Relaxed crystal structures

NbVO4 (Pbcn), relaxed in HSE06:
{"group": "Pbcn", "cell": {"a": 4.508, "b": 11.661, "c": 4.885}, "sites": [["Nb", "4c", 0, 0.1725, 0.25], ["V", "4c", 0, 0.4342, 0.25], ["O", "8d", 0.2296, 0.3082, 0.0721], ["O", "8d", 0.2441, 0.4375, 0.5858]]}

V2SiO5 (I41/amd), relaxed in HSE06:
{"group": "I4_1/amd", "origin": 2, "cell": {"a": 5.35, "c": 12.459}, "sites": [["V", "8c", 0, 0, 0], ["Si", "4b", 0, 0.25, 0.375], ["O", "4a", 0, 0.75, 0.125], ["O", "16h", 0, 0.0039, 0.6958]]}

V2SiO5 (P-1), relaxed in HSE06:
{"group": "P-1", "cell": {"a": 7.428, "b": 8.149, "c": 5.819, "alpha": 90.71, "beta": 101.34, "gamma": 105.3}, "sites": [["V", "2i", 0.3292, 0.7081, 0.4589], ["V", "2i", 0.3093, 0.7023, 0.9531], ["V", "2i", 0.0974, 0.3832, 0.6364], ["V", "2i", 0.1026, 0.9187, 0.1586], ["Si", "2i", 0.2925, 0.0591, 0.7072], ["Si", "2i", 0.2883, 0.337, 0.1867], ["O", "2i", 0.1159, 0.1607, 0.1334], ["O", "2i", 0.1239, 0.6872, 0.1787], ["O", "2i", 0.2729, 0.4525, 0.9584], ["O", "2i", 0.2811, 0.9373, 0.9291], ["O", "2i", 0.1094, 0.141, 0.6666], ["O", "2i", 0.119, 0.6305, 0.6357], ["O", "2i", 0.2822, 0.4494, 0.4172], ["O", "2i", 0.2905, 0.9448, 0.4755], ["O", "2i", 0.4893, 0.2829, 0.2372], ["O", "2i", 0.4859, 0.2176, 0.7572]]}

LuVO3 (Pnma), relaxed in HSE06:
{"group": "Pnma", "cell": {"a": 5.617, "b": 7.489, "c": 5.199}, "sites": [["Lu", "4c", 0.0719, 0.25, 0.4786], ["V", "4a", 0, 0, 0], ["O", "4c", 0.451, 0.25, 0.6219], ["O", "8d", 0.1875, 0.5607, 0.693]]}

AlV3O9 (C2/c), relaxed in HSE06:
{"group": "C2/c", "cell": {"a": 13.914, "b": 6.849, "c": 9.892, "beta": 125.96}, "sites": [["Al", "4c", 0.25, 0.25, 0], ["V", "4e", 0, 0.4825, 0.25], ["V", "8f", 0.1238, 0.1022, 0.1806], ["O", "4a", 0, 0, 0], ["O", "8f", 0.0708, 0.3301, 0.1919], ["O", "8f", 0.1041, 0.3807, 0.9032], ["O", "8f", 0.1699, 0.0367, 0.8437], ["O", "8f", 0.2284, 0.1302, 0.153]]}

MnV2O5 (Cmcm), relaxed in HSE06:
{"group": "Cmcm", "cell": {"a": 3.738, "b": 9.556, "c": 10.171}, "sites": [["Mn", "4c", 0, 0.1868, 0.25], ["V", "8f", 0, 0.1385, 0.5704], ["O", "4c", 0, 0.7842, 0.25], ["O", "8f", 0, 0.0337, 0.1114], ["O", "8f", 0, 0.3057, 0.0582]]}

MnV2O5 (Cmcm), relaxed in HSE06:
{"group": "Cmcm", "cell": {"a": 3.648, "b": 10.313, "c": 11.203}, "sites": [["Mn", "4c", 0, 0.8991, 0.25], ["V", "8f", 0, 0.2035, 0.0971], ["O", "8f", 0, 0.0506, 0.1268], ["O", "8f", 0, 0.2341, 0.5751], ["O", "4c", 0, 0.2982, 0.25]]}
